Relaxed structures from a DFT study of a vacancy of Si in SiO2 (P3221)

They can include metastable forms, forms that only their symmetry keeps from distorting, and reference structures, such as a clean host or a free molecule. Many lattices were held, and may come from another functional. Learned potentials proposed many of the starting structures, and made any amorphous part.

A supercell with the defect (96 O and 47 Si atoms, charge -4), relaxed in r2SCAN:
143
Lattice="-12.2981 4.2602 0 -2.4596 -12.7805 0 7.3788 4.2602 10.8321" pbc="T T T"
Si -8.361 -6.253 -0.001
O -11.982 2.375 0.469
O -7.055 2.47 0.528
O -4.529 -10.423 0.625
O -6.879 -6.117 0.61
O -4.547 -1.748 0.636
O -2.162 -5.862 0.712
O -9.513 -1.675 0.662
O -9.501 1.743 1.07
O -4.585 1.783 1.117
O -4.494 -7.001 1.153
O -9.371 -6.602 1.22
O -2.103 -2.456 1.229
O -11.961 -2.402 1.181
O -7.019 -2.343 1.205
Si -10.882 -5.954 1.316
O -2.129 -11.243 1.553
O -11.873 -7.179 1.698
Si -6.065 2.024 1.723
Si -10.933 2.162 1.679
Si -5.904 -6.621 1.791
Si -1.128 -6.396 1.813
Si -3.584 -2.25 1.832
Si -8.489 -2.114 1.826
Si -3.608 -10.76 1.906
O -6.55 0.649 2.407
Si 1.534 0.894 2.437
O -6.498 -7.941 2.523
O -4.106 -3.612 2.501
O -8.896 -3.507 2.516
O -10.871 3.544 2.487
O -1.573 -7.722 2.634
O 0.885 -3.316 2.617
O -10.953 -5.071 2.706
O -1.842 0.765 2.658
O -3.552 -9.496 2.917
O -5.882 -5.451 2.927
O -0.959 -5.211 2.918
O -6 3.163 2.861
O -3.595 -1.133 2.997
O -8.497 -0.973 2.966
Si -9.972 -4.133 3.546
Si -7.539 -8.53 3.609
Si -5.079 -4.244 3.623
Si -0.09 -4.08 3.646
Si -7.526 0.153 3.614
Si -2.609 -8.412 3.655
Si -2.758 0.024 3.739
O 1.301 1.406 3.953
O -8.465 -7.363 4.202
O -6.071 -3.112 4.223
O -10.815 -2.948 4.245
O -8.378 1.358 4.198
O -3.579 -7.271 4.262
O -1.116 -3.026 4.3
O -3.787 1.079 4.376
O -9.171 -4.91 4.715
O -6.61 -0.577 4.739
O 0.822 -4.744 4.81
O -4.266 3.582 4.84
O -1.81 -9.091 4.896
O -4.2 -4.814 4.855
O -1.827 -0.597 4.898
O -8.941 3.927 4.961
Si 1.168 2.198 5.344
Si -8.625 -6.277 5.376
Si 1.333 -6.136 5.441
Si -6.12 -1.97 5.391
Si -8.569 2.497 5.406
Si -3.697 -6.216 5.476
Si -1.247 -1.971 5.526
Si -3.753 2.213 5.536
O -4.657 -1.774 6.026
O -7.178 -6.016 6.053
O -2.27 2.425 6.116
O 2.572 2.367 6.122
O -2.256 -5.974 6.159
O 0.185 -1.699 6.172
O -9.577 -1.65 6.216
O -7.137 2.368 6.22
O 2.655 -2.523 6.412
O 0.118 1.534 6.388
O -4.739 -6.817 6.548
O 0.243 -6.719 6.483
O -7.146 -2.446 6.537
O -7.167 6.001 6.526
O -2.254 -2.602 6.605
O -4.691 1.709 6.73
Si -6.19 -6.559 7.226
Si -1.171 -6.519 7.223
Si 1.312 -2.232 7.215
Si -1.262 1.777 7.243
Si 3.672 1.89 7.201
Si -3.722 -2.33 7.251
Si -8.529 -2.228 7.328
Si -6.162 1.87 7.372
O -1.65 -7.937 7.809
O -9.077 -3.666 7.826
O -4.272 -3.745 7.772
O 0.768 -3.64 7.834
O -4.3 4.811 7.798
O -6.588 0.464 8.046
O -1.853 0.495 7.957
O 3.328 0.565 8.037
O -0.978 2.986 8.32
O 3.775 3.113 8.287
O -6.082 -5.52 8.42
O -1.01 -5.465 8.434
O -3.61 -1.215 8.379
O 1.393 -1.139 8.398
O 3.81 -5.459 8.565
O -6.053 2.985 8.551
Si 2.274 -8.57 8.963
Si -0.076 -4.288 9.037
Si -5.268 -4.198 9.031
Si -5.148 4.212 9.045
Si -0.116 4.175 8.956
Si 4.512 -4.102 9.121
O 3.506 -2.798 9.15
Si 2.387 -0.127 9.174
Si -2.804 -0.187 9.356
O 1.36 -7.415 9.63
O -6.191 -3.1 9.582
O -3.47 1.303 9.624
O -6.143 5.338 9.64
O -1.059 5.315 9.604
O -1.022 -3.218 9.766
O 1.431 1.065 9.762
O -4.165 -4.925 10.061
O 0.938 -4.899 10.146
O -1.365 -0.636 10.068
O 0.875 3.617 10.11
O 5.621 3.573 10.151
O -4.133 3.745 10.22
O 3.222 -0.749 10.389
O 4.834 -3.902 10.686
Si -1.151 6.513 10.704
Si 1.389 -6.3 10.802
Si 3.913 -2.303 10.751
O -3.709 -0.841 10.824
Si 6.191 2.212 10.784
Si -3.595 2.337 10.829
Si 1.37 2.259 10.825
